Relaxed point defects in H2Si5C5 (Cmc21)

Each is one defect in a periodic cell, named by the atoms that it adds and removes. Nearby atoms may have rearranged, and its site needn't be the most stable one. Unless it was free, the lattice is the bulk crystal's, which may come from another functional.

H in place of one C atom (C59H25Si60, charge -1), loosely relaxed in r2SCAN+rVV10:
144
Lattice="0 0 8.7278 -9.2504 0 0 -4.6252 -17.8067 0" pbc="T T T"
C -9.249 -2.017 1.045
C -6.166 -2.016 1.041
C -3.082 -2.013 1.042
C -9.257 -14.272 1.073
C -12.344 -14.24 1.061
C -6.183 -14.239 1.057
C -9.256 -11.203 1.069
C -6.177 -11.183 1.062
C -3.084 -11.181 1.062
C -9.254 -8.129 1.066
C -6.17 -8.122 1.068
C -3.087 -8.122 1.069
C -9.251 -5.056 1.07
C -6.168 -5.054 1.069
C -3.084 -5.052 1.071
H -9.24 -17.028 1.307
H -9.247 -1.101 1.658
H -6.168 -1.102 1.656
H -3.083 -1.096 1.653
H -5.798 -16.881 1.786
H -12.87 -16.827 1.925
Si -9.258 -15.801 2.169
Si -12.345 -12.721 2.161
Si -9.258 -12.745 2.173
Si -6.172 -12.721 2.16
Si -9.255 -9.674 2.16
Si -6.17 -9.666 2.16
Si -3.089 -9.665 2.161
Si -9.253 -6.599 2.16
Si -6.168 -6.594 2.161
Si -3.085 -6.594 2.16
Si -9.25 -3.523 2.168
Si -6.165 -3.521 2.166
Si -3.083 -3.518 2.167
Si -6.141 -15.562 2.409
Si -12.399 -15.513 2.457
C -10.744 -15.777 3.245
C -4.635 -12.702 3.22
C -7.713 -9.664 3.249
C -7.711 -6.593 3.25
C -7.707 -3.529 3.248
C -1.542 -3.526 3.25
C -7.78 -15.766 3.255
C -10.801 -12.74 3.26
C -7.714 -12.738 3.259
C -10.797 -9.664 3.25
C -4.629 -9.661 3.252
C -10.794 -6.592 3.251
C -4.627 -6.588 3.252
C -4.625 -3.517 3.251
H -7.648 -0.805 3.477
H -4.628 -0.768 3.511
H -1.591 -0.8 3.475
H -10.794 -16.694 3.849
H -7.726 -16.678 3.865
H -4.921 -16.983 4.034
Si -4.604 -14.394 4.095
H -13.524 -17.256 4.34
Si -10.801 -11.209 4.345
Si -7.712 -11.208 4.344
Si -4.632 -11.218 4.338
Si -10.796 -8.135 4.342
Si -7.711 -8.135 4.341
Si -4.628 -8.134 4.343
Si -7.709 -5.062 4.344
Si -4.626 -5.057 4.346
Si -1.543 -5.061 4.345
Si -7.697 -2.008 4.349
Si -1.548 -2.001 4.35
Si -10.796 -14.28 4.377
Si -7.717 -14.275 4.376
Si -4.624 -1.996 4.358
C -12.365 -14.306 5.426
C -6.135 -14.311 5.4
C -9.256 -11.196 5.432
C -6.171 -11.209 5.432
C -3.091 -11.21 5.434
C -9.253 -8.124 5.43
C -6.171 -8.131 5.432
C -3.086 -8.13 5.432
C -9.25 -5.055 5.434
C -6.168 -5.058 5.436
C -3.084 -5.057 5.436
C -9.248 -2.017 5.393
C -6.164 -2.028 5.41
C -3.084 -2.025 5.408
C -9.256 -14.256 5.463
H -9.261 -17.01 5.705
H -12.275 -17.065 5.775
H -6.245 -17.065 5.762
H -9.247 -1.104 6.01
H -6.171 -1.11 6.019
H -3.08 -1.108 6.019
Si -6.176 -15.793 6.546
Si -12.354 -12.77 6.519
Si -6.154 -12.772 6.508
Si -9.257 -12.73 6.542
Si -9.255 -9.667 6.522
Si -6.171 -9.678 6.524
Si -3.089 -9.677 6.525
Si -9.252 -6.595 6.524
Si -6.168 -6.599 6.525
Si -3.085 -6.599 6.526
Si -9.25 -3.518 6.527
Si -6.165 -3.524 6.534
Si -3.083 -3.522 6.534
Si -12.337 -15.791 6.56
Si -9.257 -15.78 6.559
C -10.796 -15.772 7.611
C -7.717 -15.77 7.604
C -4.635 -15.786 7.603
C -10.802 -12.734 7.617
C -7.709 -12.733 7.608
C -4.633 -12.739 7.616
C -10.795 -9.661 7.61
C -7.715 -9.661 7.61
C -4.63 -9.663 7.613
C -10.793 -6.589 7.615
C -7.711 -6.59 7.615
C -4.627 -6.591 7.615
C -7.709 -3.515 7.615
C -4.625 -3.519 7.618
C -1.54 -3.513 7.615
H -7.709 -0.763 7.876
H -4.626 -0.768 7.867
H -1.535 -0.76 7.877
H -10.786 -16.68 8.235
H -7.716 -16.672 8.236
H -4.64 -16.679 8.248
Si -10.805 -14.27 8.726
Si -7.715 -14.267 8.716
Si -4.636 -14.272 8.723
Si -10.8 -11.204 8.703
Si -7.711 -11.205 8.7
Si -4.631 -11.206 8.704
Si -10.797 -8.134 8.704
Si -7.711 -8.134 8.705
Si -4.628 -8.134 8.706
Si -7.71 -5.057 8.708
Si -4.625 -5.058 8.71
Si -1.542 -5.056 8.708
Si -7.709 -1.994 8.72
Si -4.623 -1.993 8.719
Si -1.539 -1.991 8.721

H in place of one C atom (C59H25Si60, charge +2, atomic moments summing to 0.5 μB), relaxed in r2SCAN+rVV10:
144
Lattice="0 0 8.7278 -9.2504 0 0 -4.6252 -17.8067 0" pbc="T T T"
Si -10.794 -14.305 0.009
Si -7.713 -14.307 0.016
Si -4.627 -14.302 0.015
Si -7.716 -5.038 0.019
Si -4.628 -5.043 0.019
Si -1.545 -5.042 0.013
Si -7.711 -1.985 0.025
Si -4.627 -1.987 0.026
Si -1.544 -1.986 0.025
C -12.336 -14.292 1.095
C -9.254 -14.296 1.093
C -6.169 -14.288 1.097
C -9.245 -11.217 1.092
C -6.147 -11.213 1.108
C -3.056 -11.238 1.057
C -9.247 -8.133 1.095
C -6.15 -8.134 1.111
C -3.064 -8.12 1.07
C -9.256 -5.055 1.103
C -6.171 -5.06 1.105
C -3.087 -5.061 1.105
C -9.253 -2.012 1.073
C -6.169 -2.014 1.073
C -3.086 -2.015 1.074
H -12.343 -17.047 1.341
H -9.253 -17.049 1.338
H -6.157 -17.042 1.335
H -9.254 -1.103 1.695
H -6.168 -1.106 1.697
H -3.085 -1.107 1.698
Si -6.343 -9.672 2.097
Si -2.933 -9.684 2.054
Si -12.334 -15.824 2.197
Si -9.254 -15.828 2.197
Si -6.17 -15.823 2.196
Si -12.317 -12.76 2.179
Si -9.253 -12.767 2.185
Si -6.181 -12.766 2.192
Si -9.254 -9.674 2.166
Si -9.255 -6.582 2.189
Si -6.182 -6.58 2.197
Si -3.071 -6.591 2.186
Si -9.254 -3.508 2.2
Si -6.172 -3.511 2.199
Si -3.083 -3.513 2.199
H -4.215 -9.728 2.887
C -10.795 -15.799 3.247
C -7.71 -15.799 3.244
C -4.627 -15.784 3.242
C -10.793 -12.755 3.276
C -7.712 -12.754 3.278
C -4.626 -12.723 3.266
C -10.776 -9.675 3.276
C -7.722 -9.673 3.302
C -10.795 -6.594 3.281
C -7.714 -6.593 3.283
C -4.63 -6.62 3.273
C -7.711 -3.513 3.281
C -4.628 -3.522 3.279
C -1.545 -3.515 3.283
H -7.711 -0.76 3.533
H -4.627 -0.773 3.521
H -1.544 -0.761 3.533
H -10.795 -16.711 3.865
H -7.71 -16.711 3.862
H -4.628 -16.687 3.876
Si -10.79 -14.303 4.372
Si -7.713 -14.306 4.372
Si -4.626 -14.308 4.386
Si -10.79 -11.225 4.356
Si -7.73 -11.234 4.372
Si -10.794 -8.123 4.359
Si -7.732 -8.112 4.377
Si -7.714 -5.04 4.376
Si -4.628 -5.032 4.389
Si -1.541 -5.044 4.375
Si -7.712 -1.986 4.388
Si -4.628 -1.99 4.388
Si -1.544 -1.987 4.388
Si -4.661 -11.361 4.503
Si -4.669 -7.982 4.51
C -3.089 -11.199 5.449
C -9.253 -2.012 5.437
C -6.169 -2.013 5.435
C -3.087 -2.014 5.435
C -12.335 -14.293 5.455
C -9.249 -14.299 5.455
C -6.169 -14.294 5.457
C -9.26 -11.216 5.457
C -6.2 -11.214 5.482
C -9.264 -8.134 5.46
C -6.206 -8.13 5.491
C -3.093 -8.149 5.453
C -9.251 -5.053 5.464
C -6.171 -5.055 5.467
C -3.086 -5.057 5.464
H -9.249 -17.051 5.705
H -12.34 -17.044 5.697
H -6.165 -17.046 5.699
H -9.253 -1.103 6.059
H -6.166 -1.102 6.056
H -3.089 -1.105 6.057
Si -9.251 -12.768 6.542
Si -9.255 -9.674 6.541
Si -9.254 -6.581 6.547
Si -12.336 -15.828 6.563
Si -9.251 -15.829 6.562
Si -6.168 -15.83 6.565
Si -12.334 -12.78 6.562
Si -6.177 -12.786 6.574
Si -6.177 -9.673 6.573
Si -3.089 -9.673 6.559
Si -6.18 -6.56 6.58
Si -3.085 -6.568 6.565
Si -9.253 -3.509 6.564
Si -6.17 -3.505 6.567
Si -3.085 -3.507 6.566
C -10.795 -15.799 7.61
C -7.71 -15.798 7.612
C -4.627 -15.795 7.612
C -10.787 -12.761 7.628
C -7.714 -12.758 7.648
C -4.628 -12.753 7.643
C -10.791 -9.674 7.63
C -7.715 -9.673 7.646
C -4.628 -9.673 7.643
C -10.791 -6.589 7.636
C -4.63 -6.594 7.649
C -7.711 -3.514 7.648
C -4.628 -3.517 7.648
C -1.545 -3.514 7.646
C -7.717 -6.588 7.654
H -7.708 -0.76 7.897
H -4.625 -0.764 7.896
H -1.547 -0.761 7.897
H -10.797 -16.712 8.227
H -7.708 -16.712 8.229
H -4.627 -16.707 8.231
Si -10.768 -11.23 8.698
Si -7.722 -11.219 8.72
Si -4.611 -11.217 8.721
Si -10.772 -8.121 8.706
Si -7.724 -8.127 8.723
Si -4.614 -8.131 8.726

One H vacancy (C120H47Si120, charge +1), relaxed in r2SCAN+rVV10:
287
Lattice="-12.3339 0 4.3639 0 0 -13.0917 -4.6252 -17.8067 0" pbc="T T T"
C -6.165 -14.292 -11.996
C -3.082 -11.214 -12.001
C -3.083 -8.137 -12.001
C -3.083 -5.06 -12
C -3.083 -2.017 -12.03
H -6.16 -17.049 -11.745
H -3.075 -1.112 -11.401
Si -6.141 -15.816 -10.907
Si -9.25 -12.703 -10.888
Si -6.157 -12.743 -10.908
Si -6.166 -9.67 -10.908
Si -3.084 -9.672 -10.908
Si -6.167 -6.596 -10.908
Si -3.084 -6.597 -10.909
Si -6.167 -3.524 -10.903
Si -3.083 -3.525 -10.904
Si -9.251 -15.55 -10.73
C -10.799 -15.82 -9.852
C -7.702 -15.821 -9.852
C -4.623 -15.795 -9.842
C -4.624 -12.751 -9.818
C -10.794 -12.748 -9.815
C -7.707 -12.748 -9.815
C -10.793 -9.673 -9.816
C -7.708 -9.673 -9.816
C -4.626 -9.674 -9.818
C -10.792 -6.597 -9.818
C -7.708 -6.596 -9.818
C -4.625 -6.598 -9.819
C -7.708 -3.52 -9.821
C -4.625 -3.52 -9.821
C -1.542 -3.521 -9.822
H -7.705 -0.766 -9.563
H -4.624 -0.768 -9.563
H -1.544 -0.766 -9.563
H -13.88 -16.707 -9.225
H -10.75 -16.705 -9.202
H -7.753 -16.705 -9.202
H -4.621 -16.707 -9.225
Si -13.881 -14.285 -8.724
Si -10.801 -14.254 -8.694
Si -7.699 -14.254 -8.694
Si -4.618 -14.285 -8.724
Si -13.875 -11.208 -8.726
Si -10.794 -11.197 -8.717
Si -7.707 -11.197 -8.717
Si -4.625 -11.208 -8.726
Si -13.875 -8.133 -8.726
Si -10.792 -8.129 -8.723
Si -7.709 -8.129 -8.723
Si -4.626 -8.134 -8.726
Si -10.792 -5.058 -8.725
Si -7.709 -5.058 -8.724
Si -4.625 -5.061 -8.725
Si -1.542 -5.06 -8.725
Si -10.791 -2 -8.717
Si -7.708 -2.001 -8.716
Si -4.625 -2.004 -8.714
Si -1.541 -2.002 -8.716
C -12.333 -2.02 -7.667
C -9.249 -2.019 -7.668
C -6.166 -2.02 -7.667
C -3.083 -2.02 -7.667
C -15.416 -14.292 -7.637
C -12.337 -14.296 -7.638
C -9.25 -14.293 -7.637
C -6.163 -14.297 -7.638
C -12.334 -11.213 -7.634
C -9.25 -11.212 -7.633
C -6.167 -11.213 -7.635
C -3.085 -11.214 -7.638
C -12.334 -8.137 -7.635
C -9.25 -8.136 -7.634
C -6.167 -8.137 -7.635
C -3.085 -8.137 -7.636
C -12.334 -5.061 -7.636
C -9.25 -5.06 -7.636
C -6.167 -5.061 -7.636
C -3.084 -5.061 -7.636
H -15.417 -17.043 -7.381
H -12.329 -17.041 -7.387
H -9.25 -17.038 -7.385
H -6.171 -17.042 -7.388
H -12.331 -1.112 -7.044
H -9.25 -1.111 -7.044
H -6.166 -1.113 -7.042
H -3.083 -1.113 -7.042
Si -15.412 -15.814 -6.532
Si -12.333 -15.82 -6.526
Si -9.25 -15.818 -6.52
Si -6.167 -15.821 -6.527
Si -15.415 -12.748 -6.544
Si -12.333 -12.744 -6.538
Si -9.25 -12.74 -6.532
Si -6.168 -12.744 -6.539
Si -12.335 -9.669 -6.54
Si -9.251 -9.666 -6.538
Si -6.167 -9.67 -6.541
Si -3.085 -9.673 -6.545
Si -12.334 -6.596 -6.543
Si -9.251 -6.594 -6.542
Si -6.167 -6.597 -6.543
Si -3.084 -6.598 -6.544
Si -12.333 -3.524 -6.541
Si -9.25 -3.523 -6.54
Si -6.167 -3.525 -6.539
Si -3.083 -3.526 -6.54
C -13.874 -15.794 -5.48
C -10.792 -15.793 -5.478
C -7.708 -15.793 -5.478
C -4.627 -15.794 -5.481
C -13.874 -12.752 -5.455
C -10.792 -12.752 -5.451
C -7.709 -12.752 -5.451
C -4.627 -12.752 -5.455
C -13.877 -9.674 -5.453
C -10.793 -9.675 -5.451
C -7.709 -9.675 -5.451
C -4.625 -9.674 -5.453
C -13.876 -6.598 -5.454
C -10.793 -6.599 -5.453
C -7.709 -6.598 -5.453
C -4.625 -6.598 -5.454
C -10.792 -3.521 -5.458
C -7.708 -3.521 -5.457
C -4.625 -3.521 -5.457
C -1.541 -3.521 -5.458
H -10.791 -0.768 -5.201
H -7.707 -0.768 -5.2
H -4.625 -0.768 -5.199
H -1.542 -0.768 -5.2
H -13.874 -16.706 -4.861
H -10.791 -16.705 -4.86
H -7.71 -16.706 -4.86
H -4.627 -16.706 -4.862
Si -13.875 -14.287 -4.357
Si -10.793 -14.287 -4.354
Si -7.708 -14.287 -4.355
Si -4.627 -14.288 -4.359
Si -13.876 -11.21 -4.362
Si -10.793 -11.208 -4.358
Si -7.708 -11.208 -4.358
Si -4.626 -11.21 -4.363
Si -13.876 -8.134 -4.361
Si -10.792 -8.133 -4.359
Si -7.709 -8.133 -4.359
Si -4.625 -8.134 -4.361
Si -10.792 -5.059 -4.361
Si -7.709 -5.059 -4.36
Si -4.625 -5.06 -4.36
Si -1.541 -5.06 -4.362
Si -10.791 -2.001 -4.353
Si -7.708 -2.001 -4.352
Si -4.625 -2.002 -4.352
Si -1.541 -2.001 -4.353
C -15.417 -14.292 -3.274
C -12.334 -14.293 -3.272
C -9.251 -14.292 -3.271
C -6.168 -14.293 -3.271
C -12.335 -11.215 -3.27
C -9.251 -11.217 -3.268
C -6.167 -11.215 -3.27
C -3.084 -11.214 -3.273
C -12.335 -8.138 -3.271
C -9.25 -8.14 -3.269
C -6.166 -8.138 -3.27
C -3.083 -8.137 -3.272
C -12.334 -5.062 -3.272
C -9.25 -5.062 -3.271
C -6.166 -5.061 -3.271
C -3.083 -5.061 -3.272
C -12.334 -2.02 -3.304
C -9.25 -2.02 -3.303
C -6.166 -2.02 -3.302
C -3.083 -2.019 -3.303
H -15.416 -17.043 -3.017
H -12.328 -17.046 -3.013
H -9.25 -17.046 -3.008
H -6.174 -17.045 -3.013
H -12.333 -1.112 -2.681
H -9.25 -1.111 -2.681
H -6.167 -1.111 -2.679
H -3.083 -1.111 -2.68
Si -15.419 -15.814 -2.168
Si -12.337 -15.815 -2.167
Si -9.251 -15.811 -2.167
Si -6.166 -15.814 -2.168
Si -12.338 -12.75 -2.181
Si -9.251 -12.751 -2.178
Si -6.164 -12.75 -2.181
Si -15.419 -12.749 -2.181
Si -12.335 -9.672 -2.18
Si -9.25 -9.673 -2.178
Si -6.166 -9.672 -2.179
Si -3.083 -9.672 -2.182
Si -12.334 -6.597 -2.18
Si -9.25 -6.598 -2.179
Si -6.167 -6.597 -2.179
Si -3.083 -6.597 -2.181
Si -12.333 -3.524 -2.178
Si -9.25 -3.524 -2.178
Si -6.167 -3.524 -2.177
Si -3.082 -3.524 -2.178
C -13.877 -15.794 -1.116
C -10.791 -15.793 -1.109
C -7.711 -15.792 -1.109
C -4.626 -15.793 -1.114
C -13.878 -12.752 -1.089
C -10.794 -12.752 -1.086
C -7.708 -12.752 -1.085
C -4.624 -12.751 -1.089
C -13.877 -9.675 -1.09
C -10.793 -9.676 -1.089
C -7.708 -9.676 -1.088
C -4.623 -9.674 -1.09
C -13.876 -6.598 -1.09
C -10.792 -6.6 -1.089
C -7.708 -6.599 -1.089
C -4.624 -6.597 -1.09
C -10.792 -3.522 -1.094
C -7.709 -3.521 -1.093
C -4.625 -3.518 -1.094
C -1.541 -3.52 -1.094
H -10.792 -0.768 -0.837
H -7.709 -0.766 -0.835
H -4.625 -0.759 -0.821
H -1.541 -0.765 -0.835
H -13.88 -16.706 -0.498
H -10.796 -16.705 -0.488
H -7.706 -16.705 -0.488
H -4.623 -16.706 -0.498
Si -13.884 -14.286 0.002
Si -10.817 -14.283 -0.004
Si -7.685 -14.283 -0.003
Si -4.618 -14.285 0.003
Si -13.879 -11.21 -0.001
Si -10.799 -11.208 -0.001
Si -7.702 -11.208 0
Si -4.622 -11.209 0
Si -13.875 -8.134 0.001
Si -10.793 -8.134 0.002
Si -7.707 -8.134 0.002
Si -4.624 -8.133 0.002
Si -10.792 -5.06 0.002
Si -7.708 -5.059 0.003
Si -4.625 -5.059 0.003
Si -1.541 -5.059 0.002
Si -10.792 -2.001 0.01
Si -7.71 -2.001 0.01
Si -4.625 -2.004 0.013
Si -1.539 -2.001 0.01
C -15.42 -14.292 1.091
C -12.337 -14.293 1.095
C -9.251 -14.291 1.079
C -12.335 -11.214 1.092
C -9.251 -11.21 1.088
C -6.165 -11.214 1.092
C -12.334 -8.137 1.092
C -9.25 -8.138 1.092
C -6.166 -8.137 1.092
C -12.333 -5.061 1.091
C -9.25 -5.061 1.092
C -6.166 -5.06 1.092
C -12.333 -2.02 1.06
C -9.25 -2.02 1.061
C -6.167 -2.017 1.062
H -12.342 -17.05 1.347
H -15.42 -17.044 1.348
H -12.333 -1.111 1.683
H -9.252 -1.112 1.684
H -6.176 -1.111 1.691
Si -15.422 -15.814 2.194
Si -12.36 -15.816 2.184
Si -15.418 -12.749 2.182
Si -12.343 -12.743 2.183
Si -12.335 -9.67 2.184
Si -9.251 -9.664 2.189
Si -12.334 -6.596 2.183
Si -9.25 -6.596 2.185
Si -12.333 -3.524 2.186
Si -9.25 -3.524 2.187
C -13.878 -15.795 3.25
C -13.876 -12.751 3.275
C -13.875 -9.675 3.273
C -13.875 -6.597 3.274
C -10.792 -3.52 3.27
H -10.792 -0.767 3.527

H in place of one C atom (C119H49Si120, charge +3), relaxed in r2SCAN+rVV10:
288
Lattice="-12.3339 0 4.3639 0 0 -13.0917 -4.6252 -17.8067 0" pbc="T T T"
C -6.167 -14.289 -12.002
C -3.095 -11.221 -11.998
C -3.1 -8.13 -11.99
C -3.084 -5.058 -11.995
C -3.083 -2.012 -12.027
H -6.164 -17.042 -11.757
H -3.082 -1.103 -11.404
Si -6.379 -9.676 -11.066
Si -2.919 -9.68 -11.028
Si -9.254 -15.82 -10.901
Si -6.173 -15.821 -10.902
Si -9.26 -12.762 -10.911
Si -6.188 -12.772 -10.907
Si -6.189 -6.573 -10.904
Si -3.062 -6.575 -10.905
Si -6.172 -3.508 -10.903
Si -3.078 -3.509 -10.903
C -10.794 -15.795 -9.85
C -7.71 -15.796 -9.85
C -4.626 -15.796 -9.857
H -4.524 -9.778 -9.935
C -10.794 -12.751 -9.819
C -7.712 -12.754 -9.818
C -4.625 -12.749 -9.833
C -10.792 -9.671 -9.812
C -7.698 -9.671 -9.804
C -10.794 -6.592 -9.816
C -7.713 -6.588 -9.816
C -4.626 -6.595 -9.829
C -7.709 -3.512 -9.818
C -4.625 -3.51 -9.822
C -1.541 -3.511 -9.817
H -7.707 -0.76 -9.568
H -4.624 -0.763 -9.574
H -1.541 -0.759 -9.566
H -13.876 -16.706 -9.23
H -10.795 -16.705 -9.23
H -7.712 -16.708 -9.231
H -4.626 -16.703 -9.23
Si -13.873 -14.297 -8.724
Si -10.794 -14.296 -8.725
Si -7.717 -14.303 -8.722
Si -4.625 -14.327 -8.705
Si -13.851 -11.22 -8.748
Si -10.789 -11.219 -8.731
Si -7.723 -11.233 -8.731
Si -13.852 -8.127 -8.744
Si -10.789 -8.124 -8.729
Si -7.724 -8.108 -8.73
Si -10.793 -5.044 -8.724
Si -7.717 -5.037 -8.721
Si -4.625 -5.004 -8.701
Si -1.533 -5.038 -8.721
Si -10.792 -1.987 -8.713
Si -7.71 -1.984 -8.713
Si -4.625 -1.98 -8.71
Si -1.539 -1.985 -8.712
Si -4.621 -11.42 -8.588
Si -4.623 -7.874 -8.544
C -12.333 -2.011 -7.663
C -9.25 -2.009 -7.663
C -6.167 -2.006 -7.664
C -3.083 -2.006 -7.663
C -15.418 -14.29 -7.639
C -12.334 -14.293 -7.64
C -9.252 -14.293 -7.639
C -6.169 -14.293 -7.639
C -12.333 -11.214 -7.635
C -9.247 -11.212 -7.638
C -6.171 -11.196 -7.645
C -3.077 -11.199 -7.641
C -12.333 -8.132 -7.633
C -9.247 -8.133 -7.637
C -6.174 -8.142 -7.637
C -3.075 -8.141 -7.635
C -12.334 -5.053 -7.634
C -9.251 -5.053 -7.633
C -6.169 -5.048 -7.631
C -3.081 -5.048 -7.631
H -15.421 -17.043 -7.393
H -12.335 -17.045 -7.389
H -9.249 -17.044 -7.39
H -6.165 -17.042 -7.394
H -12.333 -1.102 -7.041
H -9.25 -1.1 -7.041
H -6.168 -1.096 -7.043
H -3.082 -1.096 -7.042
Si -12.306 -9.673 -6.559
Si -15.412 -15.822 -6.538
Si -12.332 -15.821 -6.535
Si -9.252 -15.821 -6.534
Si -6.169 -15.827 -6.528
Si -15.397 -12.772 -6.545
Si -12.326 -12.763 -6.547
Si -9.254 -12.759 -6.546
Si -6.171 -12.782 -6.521
Si -9.248 -9.672 -6.548
Si -6.162 -9.672 -6.52
Si -3.088 -9.672 -6.519
Si -12.325 -6.581 -6.545
Si -9.253 -6.584 -6.545
Si -6.174 -6.551 -6.512
Si -3.074 -6.552 -6.512
Si -12.331 -3.51 -6.537
Si -9.251 -3.508 -6.536
Si -6.169 -3.498 -6.529
Si -3.08 -3.498 -6.529
C -13.876 -15.797 -5.486
C -10.792 -15.795 -5.484
C -7.71 -15.794 -5.484
C -4.626 -15.795 -5.483
C -13.873 -12.755 -5.454
C -10.791 -12.75 -5.456
C -7.711 -12.746 -5.456
C -4.625 -12.75 -5.452
C -10.792 -9.671 -5.452
C -7.707 -9.671 -5.457
C -13.873 -6.588 -5.452
C -10.791 -6.592 -5.453
C -7.713 -6.593 -5.451
C -10.791 -3.512 -5.453
C -7.709 -3.511 -5.452
C -4.625 -3.51 -5.451
C -1.54 -3.511 -5.452
C -13.886 -9.672 -5.441
C -4.626 -9.671 -5.449
C -4.624 -6.589 -5.448
H -10.792 -0.76 -5.2
H -7.707 -0.761 -5.199
H -4.625 -0.759 -5.199
H -1.543 -0.76 -5.2
H -13.874 -16.709 -4.866
H -10.792 -16.705 -4.863
H -7.71 -16.703 -4.862
H -4.626 -16.705 -4.861
Si -13.868 -14.302 -4.358
Si -10.79 -14.295 -4.36
Si -7.708 -14.296 -4.357
Si -4.625 -14.299 -4.351
Si -13.859 -11.232 -4.367
Si -10.79 -11.217 -4.365
Si -7.71 -11.212 -4.361
Si -4.625 -11.215 -4.354
Si -13.859 -8.111 -4.367
Si -10.79 -8.126 -4.364
Si -7.71 -8.13 -4.359
Si -4.625 -8.126 -4.352
Si -10.79 -5.046 -4.36
Si -7.709 -5.042 -4.354
Si -1.54 -5.042 -4.354
Si -4.624 -5.038 -4.349
Si -10.791 -1.987 -4.347
Si -7.708 -1.985 -4.344
Si -4.624 -1.984 -4.343
Si -1.541 -1.986 -4.345
C -15.416 -14.294 -3.274
C -12.332 -14.293 -3.276
C -9.249 -14.289 -3.277
C -6.167 -14.29 -3.275
C -12.336 -11.211 -3.275
C -9.251 -11.211 -3.274
C -6.168 -11.212 -3.272
C -3.083 -11.212 -3.272
C -12.337 -8.133 -3.274
C -9.251 -8.133 -3.273
C -6.168 -8.132 -3.271
C -3.083 -8.132 -3.271
C -12.332 -5.053 -3.27
C -9.249 -5.055 -3.269
C -6.167 -5.053 -3.267
C -3.082 -5.054 -3.267
C -12.333 -2.01 -3.299
C -9.25 -2.01 -3.297
C -6.166 -2.009 -3.295
C -3.083 -2.009 -3.295
H -15.419 -17.042 -3.03
H -12.336 -17.044 -3.025
H -9.248 -17.042 -3.025
H -6.165 -17.042 -3.024
H -12.332 -1.102 -2.675
H -9.251 -1.102 -2.674
H -6.167 -1.1 -2.672
H -3.081 -1.101 -2.672
Si -15.415 -15.827 -2.164
Si -12.331 -15.821 -2.171
Si -9.25 -15.818 -2.172
Si -6.167 -15.818 -2.17
Si -15.411 -12.783 -2.156
Si -12.33 -12.758 -2.184
Si -9.254 -12.755 -2.185
Si -6.167 -12.756 -2.184
Si -12.334 -9.672 -2.183
Si -9.259 -9.671 -2.188
Si -6.17 -9.672 -2.189
Si -3.081 -9.672 -2.189
Si -12.329 -6.585 -2.182
Si -9.254 -6.588 -2.183
Si -6.166 -6.587 -2.183
Si -3.084 -6.588 -2.182
Si -12.331 -3.51 -2.172
Si -9.25 -3.511 -2.172
Si -6.167 -3.51 -2.17
Si -3.082 -3.511 -2.17
C -13.874 -15.795 -1.12
C -10.791 -15.793 -1.122
C -7.708 -15.794 -1.121
C -4.626 -15.792 -1.119
C -7.707 -12.755 -1.092
C -13.872 -12.747 -1.091
C -10.792 -12.75 -1.093
C -4.626 -12.749 -1.089
C -13.878 -9.671 -1.093
C -10.795 -9.671 -1.092
C -7.71 -9.671 -1.092
C -4.625 -9.671 -1.093
C -13.87 -6.593 -1.086
C -10.792 -6.592 -1.09
C -7.706 -6.589 -1.089
C -4.625 -6.594 -1.086
C -10.792 -3.514 -1.09
C -7.708 -3.514 -1.089
C -4.624 -3.516 -1.087
C -1.541 -3.515 -1.089
H -10.793 -0.761 -0.836
H -7.706 -0.762 -0.837
H -4.624 -0.764 -0.838
H -1.542 -0.762 -0.836
H -13.874 -16.704 -0.498
H -10.79 -16.704 -0.502
H -7.71 -16.705 -0.502
H -4.626 -16.704 -0.5
Si -13.875 -14.296 0.008
Si -10.794 -14.293 0.002
Si -7.713 -14.297 0.005
Si -4.626 -14.294 0.003
Si -13.875 -11.212 0.002
Si -10.8 -11.214 -0.008
Si -7.74 -11.22 -0.026
Si -4.624 -11.212 -0.025
Si -13.875 -8.13 0.004
Si -10.801 -8.128 -0.006
Si -7.74 -8.124 -0.023
Si -4.624 -8.132 -0.022
Si -10.794 -5.047 0.003
Si -7.713 -5.044 0.005
Si -4.625 -5.048 0.004
Si -1.539 -5.045 0.005
Si -10.792 -1.988 0.016
Si -7.709 -1.987 0.016
Si -4.625 -1.989 0.015
Si -1.54 -1.989 0.015
C -15.417 -14.29 1.089
C -12.335 -14.29 1.088
C -9.252 -14.292 1.088
C -12.335 -11.212 1.09
C -9.253 -11.214 1.091
C -6.157 -11.222 1.092
C -12.335 -8.133 1.092
C -9.253 -8.131 1.093
C -6.154 -8.126 1.098
C -12.334 -5.056 1.095
C -9.251 -5.054 1.093
C -6.166 -5.058 1.097
C -12.333 -2.011 1.066
C -9.25 -2.01 1.064
C -6.166 -2.012 1.064
H -15.421 -17.042 1.34
H -12.336 -17.043 1.338
H -9.249 -17.045 1.339
H -12.332 -1.102 1.689
H -9.251 -1.101 1.687
H -6.167 -1.103 1.687
Si -15.418 -15.819 2.194
Si -12.335 -15.819 2.191
Si -15.418 -12.756 2.18
Si -12.333 -12.756 2.179
Si -12.332 -9.672 2.174
Si -9.284 -9.672 2.163
Si -12.334 -6.589 2.182
Si -9.261 -6.581 2.181
Si -12.333 -3.512 2.191
Si -9.253 -3.51 2.189
C -13.877 -15.794 3.243
C -13.878 -12.753 3.274
C -13.875 -9.672 3.275
C -13.88 -6.592 3.278
C -10.792 -3.513 3.273
H -10.792 -0.76 3.527
